Relaxed structures from a DFT study of CH2C(C)CH2 adsorbed on Si-terminated tetragonal MoSi2(112)

They can include metastable forms and reference structures, such as a clean host or a free molecule. Learned potentials proposed many of the starting structures, and made any amorphous part.

A slab (C4H4Mo24Si60), relaxed in rev-vdW-DF2 with the first 48 atoms held:
92
Lattice="12.8556 0 0 -3.222 9.6417 0 0 0 25" pbc="T T F"
Si 3.178 3.18 6
Si 9.606 3.18 6
Si -0.039 6.394 6
Si 6.389 6.394 6
Si 3.172 9.608 6
Si 9.6 9.608 6
Si 5.609 2.397 6.673
Si 12.036 2.397 6.673
Si 2.392 5.611 6.673
Si 8.82 5.611 6.673
Si -0.825 8.825 6.673
Si 5.603 8.825 6.673
Mo 1.581 1.583 7.321
Mo 8.009 1.583 7.321
Mo 4.793 4.797 7.321
Mo 11.22 4.797 7.321
Mo 1.576 8.011 7.321
Mo 8.004 8.011 7.321
Si 3.982 0.769 7.968
Si 10.41 0.769 7.968
Si 0.765 3.983 7.968
Si 7.193 3.983 7.968
Si 3.977 7.197 7.968
Si 10.404 7.197 7.968
Si 3.196 3.199 8.641
Si 9.624 3.199 8.641
Si -0.02 6.413 8.641
Si 6.407 6.413 8.641
Si 3.191 9.627 8.641
Si 9.619 9.627 8.641
Mo 5.597 2.385 9.289
Mo 12.024 2.385 9.289
Mo 2.38 5.599 9.289
Mo 8.808 5.599 9.289
Mo -0.836 8.813 9.289
Mo 5.591 8.813 9.289
Si 1.57 1.571 9.937
Si 7.997 1.571 9.937
Si 4.781 4.785 9.937
Si 11.209 4.785 9.937
Si 1.564 7.999 9.937
Si 7.992 7.999 9.937
Si 4 0.787 10.609
Si 10.428 0.787 10.609
Si 0.784 4.001 10.609
Si 7.212 4.001 10.609
Si 3.995 7.215 10.609
Si 10.423 7.215 10.609
Mo 3.194 3.201 11.254
Mo 9.619 3.194 11.272
Mo -0.028 6.414 11.278
Mo 6.394 6.399 11.25
Mo 3.19 9.607 11.257
Mo 9.618 9.622 11.294
Si 5.639 2.352 11.839
Si 2.356 5.633 11.837
Si 12.044 2.379 11.887
Si 8.811 5.61 11.854
Si -0.844 8.838 11.894
Si 5.59 8.831 11.855
Si 1.645 1.611 12.565
Si 4.842 4.833 12.583
Si 11.231 4.789 12.701
Si 7.971 7.97 12.663
Si 7.982 1.569 12.811
Si 1.586 8 12.769
Mo 4.018 0.801 13.129
Mo 10.445 0.788 13.156
Mo 0.797 4.015 13.16
Mo 7.212 4.025 13.178
Mo 4.014 7.207 13.169
Mo 10.431 7.226 13.163
Si 9.634 3.128 13.866
Si -0.013 6.338 13.889
Si 6.425 6.391 13.861
Si 3.146 9.617 13.882
Si 9.396 9.357 14.031
Si 5.28 2.755 14.201
Si 2.789 5.247 14.188
Si 9.049 5.508 14.322
Si 5.693 8.814 14.325
Si -0.606 2.323 14.397
Si 2.812 2.769 14.446
Si -0.535 8.667 14.431
C 0.317 0.952 15.3
C 1.511 0.944 15.998
C -0.99 9.289 16.221
C 2.218 2.206 16.273
H 1.555 3.019 16.599
H -1.65 8.535 16.674
H -0.081 9.412 16.827
H 3.082 2.104 16.943

A slab (C4H4Mo24Si60), relaxed in rev-vdW-DF2 with the first 48 atoms held:
92
Lattice="12.8556 0 0 -3.222 9.6417 0 0 0 25" pbc="T T F"
Si 3.178 3.18 6
Si 9.606 3.18 6
Si -0.039 6.394 6
Si 6.389 6.394 6
Si 3.172 9.608 6
Si 9.6 9.608 6
Si 5.609 2.397 6.673
Si 12.036 2.397 6.673
Si 2.392 5.611 6.673
Si 8.82 5.611 6.673
Si -0.825 8.825 6.673
Si 5.603 8.825 6.673
Mo 1.581 1.583 7.321
Mo 8.009 1.583 7.321
Mo 4.793 4.797 7.321
Mo 11.22 4.797 7.321
Mo 1.576 8.011 7.321
Mo 8.004 8.011 7.321
Si 3.982 0.769 7.968
Si 10.41 0.769 7.968
Si 0.765 3.983 7.968
Si 7.193 3.983 7.968
Si 3.977 7.197 7.968
Si 10.404 7.197 7.968
Si 3.196 3.199 8.641
Si 9.624 3.199 8.641
Si -0.02 6.413 8.641
Si 6.407 6.413 8.641
Si 3.191 9.627 8.641
Si 9.619 9.627 8.641
Mo 5.597 2.385 9.289
Mo 12.024 2.385 9.289
Mo 2.38 5.599 9.289
Mo 8.808 5.599 9.289
Mo -0.836 8.813 9.289
Mo 5.591 8.813 9.289
Si 1.57 1.571 9.937
Si 7.997 1.571 9.937
Si 4.781 4.785 9.937
Si 11.209 4.785 9.937
Si 1.564 7.999 9.937
Si 7.992 7.999 9.937
Si 4 0.787 10.609
Si 10.428 0.787 10.609
Si 0.784 4.001 10.609
Si 7.212 4.001 10.609
Si 3.995 7.215 10.609
Si 10.423 7.215 10.609
Mo 3.187 3.189 11.269
Mo 9.608 3.189 11.271
Mo -0.011 6.399 11.267
Mo 6.395 6.408 11.254
Mo 3.179 9.621 11.262
Mo 9.619 9.634 11.32
Si 2.393 5.604 11.845
Si 5.62 2.402 11.852
Si 12.04 2.402 11.856
Si 8.829 5.604 11.868
Si -0.829 8.837 11.913
Si 5.609 8.821 11.854
Si 1.595 8.017 12.63
Si 1.583 1.598 12.72
Si 7.985 1.601 12.731
Si 4.779 4.798 12.71
Si 11.186 4.829 12.719
Si 7.974 8.002 12.705
Mo -2.405 7.222 13.097
Mo 4.02 0.809 13.175
Mo 10.427 0.809 13.171
Mo 0.795 4.027 13.175
Mo 7.226 4.037 13.198
Mo 4.005 7.243 13.179
Si 6.326 6.422 13.825
Si 12.674 0.024 13.933
Si 3.15 3.192 13.865
Si 9.541 3.261 13.884
Si -0.059 6.396 13.879
Si 3.103 9.638 13.861
Si 5.545 2.581 14.32
Si 11.847 2.69 14.322
Si 2.41 5.683 14.32
Si 5.445 9.106 14.333
Si -0.618 8.716 14.432
Si 8.628 6.121 14.488
C -2.4 8.516 14.988
C 8.824 6.948 16.233
C 10.085 7.793 16.233
H 7.929 7.591 16.331
H 8.816 6.242 17.076
C -1.959 7.799 17.312
H -1.058 8.415 17.341
H -2.185 7.201 18.195

A slab (C4H4Mo24Si60), relaxed in rev-vdW-DF2 with the first 48 atoms held:
92
Lattice="12.8556 0 0 -3.222 9.6417 0 0 0 25" pbc="T T F"
Si 3.178 3.18 6
Si 9.606 3.18 6
Si -0.039 6.394 6
Si 6.389 6.394 6
Si 3.172 9.608 6
Si 9.6 9.608 6
Si 5.609 2.397 6.673
Si 12.036 2.397 6.673
Si 2.392 5.611 6.673
Si 8.82 5.611 6.673
Si -0.825 8.825 6.673
Si 5.603 8.825 6.673
Mo 1.581 1.583 7.321
Mo 8.009 1.583 7.321
Mo 4.793 4.797 7.321
Mo 11.22 4.797 7.321
Mo 1.576 8.011 7.321
Mo 8.004 8.011 7.321
Si 3.982 0.769 7.968
Si 10.41 0.769 7.968
Si 0.765 3.983 7.968
Si 7.193 3.983 7.968
Si 3.977 7.197 7.968
Si 10.404 7.197 7.968
Si 3.196 3.199 8.641
Si 9.624 3.199 8.641
Si -0.02 6.413 8.641
Si 6.407 6.413 8.641
Si 3.191 9.627 8.641
Si 9.619 9.627 8.641
Mo 5.597 2.385 9.289
Mo 12.024 2.385 9.289
Mo 2.38 5.599 9.289
Mo 8.808 5.599 9.289
Mo -0.836 8.813 9.289
Mo 5.591 8.813 9.289
Si 1.57 1.571 9.937
Si 7.997 1.571 9.937
Si 4.781 4.785 9.937
Si 11.209 4.785 9.937
Si 1.564 7.999 9.937
Si 7.992 7.999 9.937
Si 4 0.787 10.609
Si 10.428 0.787 10.609
Si 0.784 4.001 10.609
Si 7.212 4.001 10.609
Si 3.995 7.215 10.609
Si 10.423 7.215 10.609
Mo 3.189 3.184 11.27
Mo 9.613 3.204 11.278
Mo -0.006 6.412 11.258
Mo 6.406 6.396 11.27
Mo 3.18 9.617 11.255
Mo 9.618 9.622 11.312
Si 2.401 5.632 11.848
Si 5.611 2.396 11.856
Si 12.044 2.414 11.856
Si 8.808 5.607 11.867
Si -0.809 8.825 11.925
Si 5.588 8.818 11.942
Si 1.612 8.023 12.638
Si 8.056 7.963 12.554
Si 8.01 1.533 12.74
Si 1.612 1.599 12.734
Si 4.798 4.756 12.706
Si 11.219 4.818 12.695
Mo 10.448 7.199 13.098
Mo 4.013 0.783 13.187
Mo 10.481 0.804 13.164
Mo 7.232 4.03 13.202
Mo 0.792 4.054 13.165
Mo 3.988 7.192 13.159
Si -0.008 6.364 13.844
Si -0.035 0.164 13.906
Si 3.224 3.121 13.881
Si 9.626 3.106 13.857
Si 6.362 6.355 13.858
Si 3.216 9.497 13.904
Si 5.868 2.237 14.307
Si -0.754 2.502 14.33
Si 2.619 5.483 14.312
Si 9.177 5.393 14.441
Si -0.617 8.59 14.487
Si 7.005 8.5 14.681
C -2.458 8.504 15.007
C 9.53 7.659 15.747
H 10.842 5.954 16.146
C 9.768 6.209 16.108
C 8.208 8.186 16.201
H 8.328 9.178 16.663
H 7.721 7.504 16.913
H 9.267 5.911 17.039

A slab (C4H4Mo24Si60), relaxed in rev-vdW-DF2 with the first 48 atoms held:
92
Lattice="12.8556 0 0 -3.222 9.6417 0 0 0 25" pbc="T T F"
Si 3.178 3.18 6
Si 9.606 3.18 6
Si -0.039 6.394 6
Si 6.389 6.394 6
Si 3.172 9.608 6
Si 9.6 9.608 6
Si 5.609 2.397 6.673
Si 12.036 2.397 6.673
Si 2.392 5.611 6.673
Si 8.82 5.611 6.673
Si -0.825 8.825 6.673
Si 5.603 8.825 6.673
Mo 1.581 1.583 7.321
Mo 8.009 1.583 7.321
Mo 4.793 4.797 7.321
Mo 11.22 4.797 7.321
Mo 1.576 8.011 7.321
Mo 8.004 8.011 7.321
Si 3.982 0.769 7.968
Si 10.41 0.769 7.968
Si 0.765 3.983 7.968
Si 7.193 3.983 7.968
Si 3.977 7.197 7.968
Si 10.404 7.197 7.968
Si 3.196 3.199 8.641
Si 9.624 3.199 8.641
Si -0.02 6.413 8.641
Si 6.407 6.413 8.641
Si 3.191 9.627 8.641
Si 9.619 9.627 8.641
Mo 5.597 2.385 9.289
Mo 12.024 2.385 9.289
Mo 2.38 5.599 9.289
Mo 8.808 5.599 9.289
Mo -0.836 8.813 9.289
Mo 5.591 8.813 9.289
Si 1.57 1.571 9.937
Si 7.997 1.571 9.937
Si 4.781 4.785 9.937
Si 11.209 4.785 9.937
Si 1.564 7.999 9.937
Si 7.992 7.999 9.937
Si 4 0.787 10.609
Si 10.428 0.787 10.609
Si 0.784 4.001 10.609
Si 7.212 4.001 10.609
Si 3.995 7.215 10.609
Si 10.423 7.215 10.609
Mo 3.205 3.187 11.267
Mo 9.616 3.197 11.271
Mo -0.019 6.42 11.302
Mo 6.394 6.407 11.264
Mo 3.181 9.616 11.27
Mo 9.602 9.617 11.267
Si 5.613 2.39 11.848
Si 12.046 2.39 11.865
Si 2.39 5.621 11.928
Si 8.826 5.608 11.854
Si -0.822 8.833 11.855
Si 5.606 8.826 11.857
Si 4.812 4.804 12.637
Si 1.547 1.615 12.722
Si 8.003 1.586 12.719
Si 11.197 4.794 12.713
Si 1.585 8.031 12.71
Si 7.976 8.027 12.728
Mo 0.805 4.012 13.096
Mo 4.011 0.813 13.173
Mo 10.443 0.816 13.194
Mo 7.229 4.028 13.182
Mo 4.007 7.231 13.188
Mo 10.42 7.244 13.164
Si 12.765 0.048 13.871
Si 3.166 3.178 13.87
Si 9.568 3.213 13.861
Si 6.325 6.421 13.864
Si -0.161 6.497 13.882
Si 3.153 9.622 13.866
Si 5.639 2.46 14.323
Si 8.68 5.88 14.334
Si 5.556 8.985 14.329
Si -1.005 9.105 14.33
Si 11.89 2.795 14.463
Si 2.549 5.466 14.484
C 0.738 5.275 14.967
C -0.386 3.321 16.228
C 0 4.791 16.18
H 0.516 2.7 16.387
H 11.76 3.117 17.043
H -0.128 6.698 17.113
C -0.385 5.637 17.155
H -0.955 5.293 18.018

A slab (C4H4Mo24Si60), relaxed in rev-vdW-DF2 with the first 48 atoms held:
92
Lattice="12.8556 0 0 -3.222 9.6417 0 0 0 25" pbc="T T F"
Si 3.178 3.18 6
Si 9.606 3.18 6
Si -0.039 6.394 6
Si 6.389 6.394 6
Si 3.172 9.608 6
Si 9.6 9.608 6
Si 5.609 2.397 6.673
Si 12.036 2.397 6.673
Si 2.392 5.611 6.673
Si 8.82 5.611 6.673
Si -0.825 8.825 6.673
Si 5.603 8.825 6.673
Mo 1.581 1.583 7.321
Mo 8.009 1.583 7.321
Mo 4.793 4.797 7.321
Mo 11.22 4.797 7.321
Mo 1.576 8.011 7.321
Mo 8.004 8.011 7.321
Si 3.982 0.769 7.968
Si 10.41 0.769 7.968
Si 0.765 3.983 7.968
Si 7.193 3.983 7.968
Si 3.977 7.197 7.968
Si 10.404 7.197 7.968
Si 3.196 3.199 8.641
Si 9.624 3.199 8.641
Si -0.02 6.413 8.641
Si 6.407 6.413 8.641
Si 3.191 9.627 8.641
Si 9.619 9.627 8.641
Mo 5.597 2.385 9.289
Mo 12.024 2.385 9.289
Mo 2.38 5.599 9.289
Mo 8.808 5.599 9.289
Mo -0.836 8.813 9.289
Mo 5.591 8.813 9.289
Si 1.57 1.571 9.937
Si 7.997 1.571 9.937
Si 4.781 4.785 9.937
Si 11.209 4.785 9.937
Si 1.564 7.999 9.937
Si 7.992 7.999 9.937
Si 4 0.787 10.609
Si 10.428 0.787 10.609
Si 0.784 4.001 10.609
Si 7.212 4.001 10.609
Si 3.995 7.215 10.609
Si 10.423 7.215 10.609
Mo 9.611 9.611 11.22
Mo 3.189 3.193 11.258
Mo 9.623 3.205 11.327
Mo -0.037 6.407 11.273
Mo 6.395 6.404 11.276
Mo 3.18 9.62 11.259
Si 2.407 5.611 11.849
Si -0.847 8.809 11.847
Si 5.618 2.392 11.856
Si 12.025 2.389 11.891
Si 8.823 5.618 11.866
Si 5.62 8.819 11.856
Si 1.598 1.617 12.553
Si 7.989 1.572 12.742
Si 4.779 4.818 12.739
Si 1.538 8.015 12.71
Si 8.001 8.066 12.692
Si 11.213 4.808 12.752
Mo 10.463 0.786 13.134
Mo 3.987 0.824 13.179
Mo 0.807 4.021 13.157
Mo 7.228 4.01 13.188
Mo 4.009 7.24 13.181
Mo 10.424 7.263 13.204
Si 3.06 9.636 13.826
Si 3.101 3.222 13.851
Si -0.107 6.42 13.876
Si 6.346 6.481 13.876
Si 9.496 3.199 13.988
Si 5.43 2.697 14.332
Si 2.256 5.871 14.308
Si 8.648 5.877 14.338
Si -1.027 9.122 14.275
Si -0.49 2.256 14.358
Si 5.321 9.183 14.415
Si 9.338 9.473 14.386
C 10.605 2.08 15.026
C 10.352 0.796 15.608
C 8.297 9.521 16.021
C 8.988 0.325 16.094
H 7.908 8.513 16.244
H 8.298 1.158 16.3
H 12.031 0.249 16.928
H 5.832 9.308 16.969
